Relaxed surfaces of CuGeSbTe (R3m)

Miller indices refer to the conventional cell with roughly a = 4.2 Å, c = 20.9 Å. A slab's termination, or an adsorbate's site, needn't be the most stable one. Unless it was free, the lattice is the bulk crystal's, which may come from another functional.

A (0001) slab (2 Cu, 2 Ge, 2 Sb and 2 Te atoms), relaxed in RPBE with the first 4 atoms held:
8
Lattice="4.3584 0 0 -2.1792 3.7745 0 0 0 25.8207" pbc="T T F"
Sb 0 0 5.875
Ge 2.179 1.258 7.04
Te 2.179 1.258 9.729
Cu 0 2.516 10.348
Sb 0 2.516 12.974
Ge 0 0 14.118
Te 0 0 16.837
Cu 2.179 1.258 16.913

A (0001) slab with H added as an adsorbate (6 Cu, 6 Ge, 1 H, 6 Sb and 6 Te atoms), relaxed in RPBE with the first 12 atoms held:
25
Lattice="0 7.549 0 -6.5376 3.7745 0 0 0 25.8207" pbc="T T F"
Cu -2.179 1.258 6.4
Cu -4.358 5.033 6.4
Cu 0 5.033 6.4
Te 0 0 6.475
Te -2.179 3.774 6.475
Te -4.358 7.549 6.475
Ge 0 0 9.192
Ge -2.179 3.774 9.192
Ge -4.358 7.549 9.192
Sb -4.358 2.516 10.348
Sb 0 2.516 10.348
Sb -2.179 6.291 10.348
Cu -4.363 2.524 12.976
Cu -6.533 6.283 12.976
Cu -2.165 6.299 12.974
Te -2.187 1.268 13.576
Te -4.34 5.043 13.575
Te -6.533 8.796 13.576
Ge -2.353 1.361 16.264
Ge -4.184 5.134 16.264
Ge -6.535 8.605 16.264
Sb -0.001 7.548 16.879
Sb -2.179 3.777 17.565
Sb -4.356 7.548 17.565
H -0.001 7.549 18.611

A (0001) slab with H added as an adsorbate (6 Cu, 6 Ge, 1 H, 6 Sb and 6 Te atoms), relaxed in RPBE with the first 12 atoms held:
25
Lattice="0 7.549 0 -6.5376 3.7745 0 0 0 25.8207" pbc="T T F"
Sb 0 0 5.875
Sb -2.179 3.774 5.875
Sb -4.358 7.549 5.875
Ge -2.179 1.258 7.04
Ge -4.358 5.033 7.04
Ge 0 5.033 7.04
Te -2.179 1.258 9.729
Te -4.358 5.033 9.729
Te 0 5.033 9.729
Cu -4.358 2.516 10.348
Cu 0 2.516 10.348
Cu -2.179 6.291 10.348
Sb 0 2.396 12.998
Sb -4.462 2.576 12.998
Sb -2.075 6.351 12.998
Ge -2.179 3.774 14.031
Ge -4.358 7.549 14.031
Ge 0 0 14.497
Te -2.179 3.774 16.756
Te -4.358 7.549 16.756
Cu -2.139 1.235 17.153
Cu -4.399 5.009 17.153
Cu 0 5.079 17.153
Te 0 0 17.915
H 0 0 19.622

A (0001) slab (6 Cu, 6 Ge, 6 Sb and 6 Te atoms), relaxed in RPBE with the first 12 atoms held:
24
Lattice="0 7.549 0 -6.5376 3.7745 0 0 0 25.8207" pbc="T T F"
Cu -2.179 1.258 6.4
Cu -4.358 5.033 6.4
Cu 0 5.033 6.4
Te 0 0 6.475
Te -2.179 3.774 6.475
Te -4.358 7.549 6.475
Ge 0 0 9.192
Ge -2.179 3.774 9.192
Ge -4.358 7.549 9.192
Sb -4.358 2.516 10.348
Sb 0 2.516 10.348
Sb -2.179 6.291 10.348
Cu -4.359 2.517 12.979
Cu -6.537 6.29 12.979
Cu -2.177 6.292 12.978
Te -2.18 1.259 13.576
Te -4.356 5.034 13.575
Te -6.537 8.806 13.576
Ge -4.355 5.035 16.259
Ge -0.001 5.032 16.26
Ge -2.181 8.807 16.26
Sb -6.536 3.776 17.413
Sb -2.179 3.773 17.42
Sb -4.36 7.55 17.42

A (0001) slab with CO added as an adsorbate (1 C, 6 Cu, 6 Ge, 1 O, 6 Sb and 6 Te atoms), relaxed in RPBE with the first 12 atoms held:
26
Lattice="0 7.549 0 -6.5376 3.7745 0 0 0 25.8207" pbc="T T F"
Sb 0 0 5.875
Sb -2.179 3.774 5.875
Sb -4.358 7.549 5.875
Ge -2.179 1.258 7.04
Ge -4.358 5.033 7.04
Ge 0 5.033 7.04
Te -2.179 1.258 9.729
Te -4.358 5.033 9.729
Te 0 5.033 9.729
Cu -4.358 2.516 10.348
Cu 0 2.516 10.348
Cu -2.179 6.291 10.348
Sb -6.525 6.298 12.977
Sb -2.18 6.273 12.977
Sb -4.375 10.073 12.977
Ge -2.181 3.756 14.122
Ge -4.345 7.557 14.121
Ge -0.017 7.557 14.124
Te -2.182 3.743 16.816
Te -4.334 7.565 16.814
Te -0.031 7.566 16.815
Cu -4.362 5.033 16.916
Cu -0.003 5.034 16.916
Cu -2.183 8.807 17.678
C -2.188 8.797 19.534
O -2.194 8.783 20.685

A (0001) slab with CO added as an adsorbate (1 C, 6 Cu, 6 Ge, 1 O, 6 Sb and 6 Te atoms), relaxed in RPBE with the first 12 atoms held:
26
Lattice="0 7.549 0 -6.5376 3.7745 0 0 0 25.8207" pbc="T T F"
Cu -2.179 1.258 6.4
Cu -4.358 5.033 6.4
Cu 0 5.033 6.4
Te 0 0 6.475
Te -2.179 3.774 6.475
Te -4.358 7.549 6.475
Ge 0 0 9.192
Ge -2.179 3.774 9.192
Ge -4.358 7.549 9.192
Sb -4.358 2.516 10.348
Sb 0 2.516 10.348
Sb -2.179 6.291 10.348
Cu -4.359 2.517 12.984
Cu 0 2.517 12.984
Cu -2.179 6.291 12.984
Te -2.179 1.259 13.58
Te -4.358 5.033 13.58
Te 0 5.033 13.582
Ge -2.18 1.259 16.266
Ge -4.358 5.034 16.266
Ge 0 5.033 16.269
Sb 0 0.002 17.422
Sb -2.18 3.775 17.425
Sb -4.358 7.549 17.425
C 0 7.394 22.032
O 0 0.934 22.368
